Relaxed structures from a DFT study of tricarbonyl(1,3-cyclohexadiene)ruthenium adsorbed on bare θ-TaN(0001), ending in Ta

They can include metastable forms and reference structures, such as a clean host or a free molecule. Learned potentials proposed many of the starting structures, and made any amorphous part.

A slab (C9H8N36O3RuTa48), relaxed in r2SCAN+rVV10 with the first 36 atoms held:
105
Lattice="10.1499 0 0 -5.0749 8.79 0 0 0 30" pbc="T T F"
Ta 0 0 5
Ta 5.075 0 5
Ta 2.537 1.465 5
Ta 7.612 1.465 5
Ta 0 2.93 5
Ta 5.075 2.93 5
Ta -2.537 4.395 5
Ta 2.537 4.395 5
Ta 0 5.86 5
Ta 5.075 5.86 5
Ta -2.537 7.325 5
Ta 2.537 7.325 5
N 3.383 0 6.44
N 8.458 0 6.44
N 0.846 1.465 6.44
N 5.921 1.465 6.44
N -1.692 2.93 6.44
N 3.383 2.93 6.44
N 0.846 4.395 6.44
N 5.921 4.395 6.44
N -1.692 5.86 6.44
N 3.383 5.86 6.44
N -4.229 7.325 6.44
N 0.846 7.325 6.44
Ta 0 0 7.88
Ta 5.075 0 7.88
Ta 2.537 1.465 7.88
Ta 7.612 1.465 7.88
Ta 0 2.93 7.88
Ta 5.075 2.93 7.88
Ta -2.537 4.395 7.88
Ta 2.537 4.395 7.88
Ta 0 5.86 7.88
Ta 5.075 5.86 7.88
Ta -2.537 7.325 7.88
Ta 2.537 7.325 7.88
N 0.847 1.462 9.331
N 5.921 1.464 9.325
N -1.69 2.93 9.325
N 3.386 2.927 9.321
N 0.843 4.394 9.325
N 5.922 4.398 9.331
N -1.697 5.864 9.333
N 3.384 5.861 9.322
N -4.226 7.325 9.335
N 0.843 7.324 9.326
N -1.695 8.784 9.334
N 3.384 8.789 9.327
Ta 5.071 -0.001 10.768
Ta 2.544 1.463 10.767
Ta 7.615 1.462 10.762
Ta 0.004 2.925 10.767
Ta 5.08 2.935 10.763
Ta -2.534 4.396 10.769
Ta 2.537 4.394 10.752
Ta -0.007 5.858 10.767
Ta 5.071 5.862 10.771
Ta -2.54 7.325 10.792
Ta 2.53 7.324 10.759
Ta 5.074 8.788 10.774
N 3.387 0.005 12.208
N 0.856 1.468 12.199
N 5.922 1.466 12.188
N -1.669 2.915 12.183
N 3.415 2.941 12.168
N 0.841 4.392 12.184
N 5.923 4.403 12.202
N -1.693 5.853 12.212
N 3.349 5.864 12.166
N 0.838 7.322 12.185
N 5.898 7.317 12.216
N 3.359 8.78 12.189
Ta 5.103 0.01 13.642
Ta 2.626 1.539 13.631
Ta 7.593 1.478 13.618
Ta 5.106 2.942 13.649
Ta -2.47 4.329 13.637
Ta 2.532 4.406 13.595
Ta 0.019 5.84 13.637
Ta 0.035 2.916 13.658
Ta 4.976 5.856 13.656
Ta -2.57 7.322 13.745
Ta 2.466 7.286 13.688
Ta 4.986 8.775 13.66
C 1.693 0.146 15.015
O 0.996 1.397 15.02
O 6.067 4.489 15.029
C 6.736 5.757 15.028
C 3.962 7.785 15.289
O 2.849 7.524 15.83
Ru 5.885 7.348 15.926
H 4.022 5.643 17.351
H -1.862 7.776 17.406
H 6.082 4.259 17.541
H -2.01 5.307 17.503
C 4.986 6.094 17.565
C -2.808 7.28 17.605
C 4.975 7.467 17.933
H 4.055 8.032 18.028
C -3.914 8.113 17.958
H 1.246 0.393 18.1
C 6.054 5.181 18.122
C -2.718 5.865 18.122
H 5.77 4.892 19.142
H -2.291 5.884 19.133

A slab (C9H8N36O3RuTa48), relaxed in r2SCAN+rVV10 with the first 36 atoms held:
105
Lattice="10.1499 0 0 -5.0749 8.79 0 0 0 30" pbc="T T F"
Ta 0 0 5
Ta 5.075 0 5
Ta 2.537 1.465 5
Ta 7.612 1.465 5
Ta 0 2.93 5
Ta 5.075 2.93 5
Ta -2.537 4.395 5
Ta 2.537 4.395 5
Ta 0 5.86 5
Ta 5.075 5.86 5
Ta -2.537 7.325 5
Ta 2.537 7.325 5
N 3.383 0 6.44
N 8.458 0 6.44
N 0.846 1.465 6.44
N 5.921 1.465 6.44
N -1.692 2.93 6.44
N 3.383 2.93 6.44
N 0.846 4.395 6.44
N 5.921 4.395 6.44
N -1.692 5.86 6.44
N 3.383 5.86 6.44
N -4.229 7.325 6.44
N 0.846 7.325 6.44
Ta 0 0 7.88
Ta 5.075 0 7.88
Ta 2.537 1.465 7.88
Ta 7.612 1.465 7.88
Ta 0 2.93 7.88
Ta 5.075 2.93 7.88
Ta -2.537 4.395 7.88
Ta 2.537 4.395 7.88
Ta 0 5.86 7.88
Ta 5.075 5.86 7.88
Ta -2.537 7.325 7.88
Ta 2.537 7.325 7.88
N 3.386 0.004 9.328
N 0.846 1.465 9.321
N 5.914 1.465 9.328
N 3.385 2.929 9.329
N 8.458 2.928 9.322
N 0.846 4.393 9.326
N 5.918 4.391 9.325
N -1.689 5.859 9.321
N 3.383 5.857 9.327
N -4.226 7.324 9.318
N 0.845 7.326 9.325
N 3.379 8.787 9.32
Ta 5.075 0.002 10.78
Ta 2.536 1.466 10.774
Ta 7.604 1.461 10.763
Ta -0.005 2.925 10.764
Ta 5.073 2.93 10.782
Ta -2.537 4.394 10.762
Ta 2.536 4.392 10.773
Ta 0.004 5.857 10.766
Ta 5.08 5.86 10.76
Ta -2.527 7.332 10.763
Ta 2.536 7.32 10.77
Ta 5.071 8.788 10.754
N 3.393 0.014 12.213
N 0.813 1.454 12.168
N 5.921 1.455 12.197
N 3.376 2.926 12.204
N 8.45 2.925 12.178
N 0.822 4.38 12.192
N 5.922 4.4 12.194
N -1.683 5.86 12.172
N 3.39 5.867 12.192
N -4.2 7.336 12.156
N 0.851 7.322 12.199
N 3.372 8.78 12.178
Ta 0.018 0.012 13.603
Ta 7.603 1.434 13.622
Ta -2.509 4.389 13.62
Ta -0.03 5.899 13.628
Ta 5.157 5.918 13.621
Ta -2.556 7.308 13.631
Ta 2.517 1.451 13.672
Ta -0.076 2.888 13.707
Ta 5.074 2.955 13.7
Ta 2.442 4.373 13.656
Ta 2.588 7.301 13.656
Ta 0.063 8.756 13.75
C 4.227 4.517 15.001
O 3.53 5.779 15.014
C 3.936 1.116 15.243
C 1.452 3.338 15.254
O 4.765 0.247 15.752
O 0.315 3.061 15.78
Ru 3.354 2.945 15.928
H 5.895 3.162 17.264
H 1.378 1.731 17.613
C 4.894 2.853 17.552
H 3.29 0.116 17.805
C 2.404 2.056 17.754
C 3.948 3.894 17.81
H 4.196 4.948 17.797
C 2.607 3.455 17.94
H 5.474 0.833 17.954
H 1.786 4.16 18.005
C 3.352 1.053 18.362
C 4.793 1.58 18.359
H 3.017 0.828 19.383
H 5.128 1.798 19.38

A slab (C9H8N36O3RuTa48), relaxed in r2SCAN+rVV10 with the first 36 atoms held:
105
Lattice="10.1499 0 0 -5.0749 8.79 0 0 0 30" pbc="T T F"
Ta 0 0 5
Ta 5.075 0 5
Ta 2.537 1.465 5
Ta 7.612 1.465 5
Ta 0 2.93 5
Ta 5.075 2.93 5
Ta -2.537 4.395 5
Ta 2.537 4.395 5
Ta 0 5.86 5
Ta 5.075 5.86 5
Ta -2.537 7.325 5
Ta 2.537 7.325 5
N 3.383 0 6.44
N 8.458 0 6.44
N 0.846 1.465 6.44
N 5.921 1.465 6.44
N -1.692 2.93 6.44
N 3.383 2.93 6.44
N 0.846 4.395 6.44
N 5.921 4.395 6.44
N -1.692 5.86 6.44
N 3.383 5.86 6.44
N -4.229 7.325 6.44
N 0.846 7.325 6.44
Ta 0 0 7.88
Ta 5.075 0 7.88
Ta 2.537 1.465 7.88
Ta 7.612 1.465 7.88
Ta 0 2.93 7.88
Ta 5.075 2.93 7.88
Ta -2.537 4.395 7.88
Ta 2.537 4.395 7.88
Ta 0 5.86 7.88
Ta 5.075 5.86 7.88
Ta -2.537 7.325 7.88
Ta 2.537 7.325 7.88
N 8.458 0 9.329
N 0.844 1.465 9.324
N 5.919 1.463 9.325
N 3.387 2.927 9.322
N 8.456 2.928 9.325
N 0.847 4.394 9.322
N 5.923 4.391 9.325
N -1.693 5.856 9.325
N 3.382 5.864 9.318
N -4.231 7.329 9.321
N 0.847 7.321 9.323
N -1.694 8.787 9.319
Ta -0.001 0.005 10.778
Ta 2.537 1.461 10.763
Ta 7.608 1.459 10.774
Ta -0.002 2.932 10.768
Ta 5.074 2.924 10.774
Ta 2.542 4.397 10.76
Ta 7.613 4.391 10.772
Ta 0.002 5.854 10.769
Ta 5.075 5.861 10.752
Ta -2.54 7.324 10.763
Ta 2.536 7.326 10.775
Ta -0.002 8.785 10.764
N 3.394 0.002 12.172
N 5.908 1.447 12.2
N 0.85 1.498 12.191
N 3.384 2.919 12.183
N 8.461 2.912 12.184
N 0.865 4.384 12.185
N 5.923 4.375 12.184
N -1.676 5.839 12.18
N 3.359 5.865 12.162
N -4.231 7.338 12.174
N 0.853 7.315 12.19
N 3.379 8.788 12.22
Ta 2.551 1.493 13.63
Ta 7.612 1.491 13.64
Ta 0.021 2.906 13.646
Ta 2.556 4.369 13.617
Ta 5.063 5.854 13.585
Ta -0.02 8.762 13.623
Ta -0.006 0.015 13.689
Ta 5.095 2.912 13.713
Ta 7.633 4.353 13.679
Ta 0.016 5.849 13.663
Ta -2.527 7.333 13.656
Ta 2.492 7.294 13.748
C 5.797 4.752 15.122
C -1.788 6.101 15.077
C 4.201 7.514 15.246
O 6.351 3.594 15.448
O -1.148 4.999 15.407
O 3.027 7.324 15.773
Ru 5.967 6.784 15.904
H 1.945 0.616 16.717
H -1.225 7.843 17.116
C -3.276 8.424 17.157
H 9.823 0.013 17.488
C -4.58 8.105 17.591
H -1.601 5.671 17.81
C -2.069 7.799 17.809
C 6.425 5.88 17.868
H 6.239 4.815 17.962
C 5.317 6.753 17.977
C -2.337 6.346 18.247
H 4.307 6.415 18.166
H -1.79 8.417 18.671
H -2.235 6.25 19.335

A slab (C9H8N36O3RuTa48), relaxed in rev-vdW-DF2 with the first 36 atoms held:
105
Lattice="10.1844 0 0 -5.0922 8.8199 0 0 0 30.102" pbc="T T F"
Ta 0 0 5.017
Ta 5.092 0 5.017
Ta 2.546 1.47 5.017
Ta 7.638 1.47 5.017
Ta 0 2.94 5.017
Ta 5.092 2.94 5.017
Ta -2.546 4.41 5.017
Ta 2.546 4.41 5.017
Ta 0 5.88 5.017
Ta 5.092 5.88 5.017
Ta -2.546 7.35 5.017
Ta 2.546 7.35 5.017
N 3.394 0 6.462
N 8.487 0 6.462
N 0.849 1.47 6.462
N 5.941 1.47 6.462
N -1.698 2.94 6.462
N 3.395 2.94 6.462
N 0.849 4.41 6.462
N 5.941 4.41 6.462
N -1.698 5.88 6.462
N 3.394 5.88 6.462
N -4.243 7.35 6.462
N 0.849 7.35 6.462
Ta 0 0 7.907
Ta 5.092 0 7.907
Ta 2.546 1.47 7.907
Ta 7.638 1.47 7.907
Ta 0 2.94 7.907
Ta 5.092 2.94 7.907
Ta -2.546 4.41 7.907
Ta 2.546 4.41 7.907
Ta 0 5.88 7.907
Ta 5.092 5.88 7.907
Ta -2.546 7.35 7.907
Ta 2.546 7.35 7.907
N 8.488 0 9.357
N 0.85 1.468 9.362
N 5.941 1.469 9.356
N -1.696 2.941 9.355
N 3.398 2.938 9.353
N 0.846 4.41 9.356
N 5.943 4.414 9.362
N -1.702 5.884 9.364
N 3.396 5.881 9.354
N 0.846 7.35 9.358
N -4.24 7.351 9.365
N -1.701 8.815 9.364
Ta 5.089 0 10.805
Ta 2.553 1.469 10.805
Ta 7.641 1.469 10.798
Ta 0.005 2.936 10.803
Ta 5.098 2.946 10.8
Ta -2.542 4.412 10.806
Ta 2.547 4.409 10.791
Ta -0.006 5.879 10.805
Ta 5.089 5.883 10.807
Ta -2.549 7.351 10.828
Ta 2.538 7.35 10.795
Ta 5.091 8.819 10.809
N 3.399 0.004 12.248
N 0.858 1.469 12.239
N 5.944 1.473 12.227
N -1.672 2.928 12.223
N 3.428 2.952 12.21
N 0.847 4.407 12.227
N 5.944 4.422 12.241
N 3.362 5.885 12.21
N 0.843 7.348 12.225
N 3.368 8.81 12.228
N -1.699 5.876 12.253
N 5.916 7.346 12.252
Ta 2.541 4.418 13.641
Ta 5.118 0.006 13.682
Ta 2.636 1.529 13.68
Ta 7.619 1.484 13.657
Ta 0.036 2.926 13.7
Ta 5.126 2.954 13.693
Ta -2.476 4.356 13.684
Ta 0.018 5.865 13.679
Ta 5.003 5.88 13.698
Ta 2.488 7.319 13.73
Ta 5.007 8.804 13.704
Ta -2.571 7.349 13.788
C 1.689 0.161 15.074
O 0.959 1.42 15.068
O 6.06 4.49 15.082
C 6.757 5.765 15.089
C 3.996 7.737 15.342
O 2.867 7.497 15.885
Ru 5.916 7.376 15.983
H -1.819 7.826 17.414
H 4.076 5.699 17.472
H -1.973 5.351 17.571
C -2.77 7.335 17.645
H 6.142 4.307 17.657
C 5.051 6.155 17.668
C 5.046 7.543 18.01
C -3.87 8.184 17.999
H 1.317 0.444 18.121
H 4.123 8.116 18.118
C 6.126 5.247 18.228
C -2.675 5.928 18.192
H -2.231 5.968 19.204
H 5.855 4.974 19.264

A slab (C9H8N36O3RuTa48), relaxed in vdW-DF2 with the first 36 atoms held:
105
Lattice="10.427 0 0 -5.2135 9.03 0 0 0 30.819" pbc="T T F"
Ta 0 0 5.137
Ta 5.214 0 5.137
Ta 2.606 1.505 5.137
Ta 7.82 1.505 5.137
Ta 0 3.01 5.137
Ta 5.214 3.01 5.137
Ta -2.606 4.515 5.137
Ta 2.606 4.515 5.137
Ta 0 6.02 5.137
Ta 5.213 6.02 5.137
Ta -2.606 7.525 5.137
Ta 2.606 7.525 5.137
N 3.475 0 6.616
N 8.689 0 6.616
N 0.869 1.505 6.616
N 6.083 1.505 6.616
N -1.738 3.01 6.616
N 3.475 3.01 6.616
N 0.869 4.515 6.616
N 6.083 4.515 6.616
N -1.738 6.02 6.616
N 3.475 6.02 6.616
N -4.345 7.525 6.616
N 0.869 7.525 6.616
Ta 0 0 8.095
Ta 5.214 0 8.095
Ta 2.606 1.505 8.095
Ta 7.82 1.505 8.095
Ta 0 3.01 8.095
Ta 5.214 3.01 8.095
Ta -2.606 4.515 8.095
Ta 2.606 4.515 8.095
Ta 0 6.02 8.095
Ta 5.213 6.02 8.095
Ta -2.606 7.525 8.095
Ta 2.606 7.525 8.095
N 8.69 -0.001 9.582
N 0.869 1.502 9.586
N 6.082 1.504 9.58
N -1.737 3.011 9.579
N 3.478 3.007 9.575
N 0.866 4.514 9.579
N 6.083 4.518 9.586
N -1.743 6.024 9.589
N 3.477 6.021 9.577
N -4.341 7.525 9.59
N 0.866 7.524 9.581
N -1.742 9.024 9.589
Ta 2.607 4.513 11.046
Ta 2.61 1.501 11.063
Ta 7.824 1.503 11.055
Ta 0.004 3.005 11.061
Ta 5.218 3.015 11.057
Ta -2.605 4.519 11.064
Ta -0.007 6.018 11.062
Ta 5.21 6.022 11.066
Ta -2.611 7.526 11.089
Ta 2.601 7.524 11.053
Ta -0.003 9.028 11.062
Ta 5.213 9.028 11.07
N 3.48 0.006 12.536
N 0.872 1.506 12.527
N 6.085 1.506 12.509
N -1.717 3.007 12.508
N 3.506 3.011 12.495
N 0.865 4.511 12.509
N 6.08 4.524 12.531
N -1.74 6.014 12.543
N 3.444 6.023 12.494
N 0.87 7.521 12.51
N 6.053 7.519 12.55
N 3.454 9.02 12.517
Ta 5.249 0.009 14.008
Ta 7.791 1.527 13.987
Ta 2.714 1.581 14.011
Ta 0.034 3.002 14.03
Ta 5.239 3.011 14.02
Ta -2.52 4.443 14.015
Ta 2.602 4.527 13.969
Ta 0.025 5.997 14.007
Ta 5.105 6.007 14.029
Ta 5.096 9.015 14.045
Ta -2.634 7.523 14.132
Ta 2.522 7.48 14.067
C 1.731 0.137 15.396
O 1.043 1.431 15.431
C 6.929 5.945 15.417
O 6.28 4.642 15.454
C 4.055 8.063 15.714
O 2.948 7.754 16.262
Ru 6.043 7.565 16.369
H 4.216 5.731 17.937
H 6.378 4.461 18.012
H -2.024 5.604 18.044
H -1.994 8.099 17.984
C 5.159 6.23 18.135
C -2.918 7.556 18.155
C 5.109 7.607 18.466
C -4.082 8.323 18.483
H 1.157 0.365 18.629
C 6.303 5.354 18.634
H 4.168 8.135 18.553
C -2.767 6.123 18.654
H 6.057 5.005 19.646
H -2.362 6.15 19.675
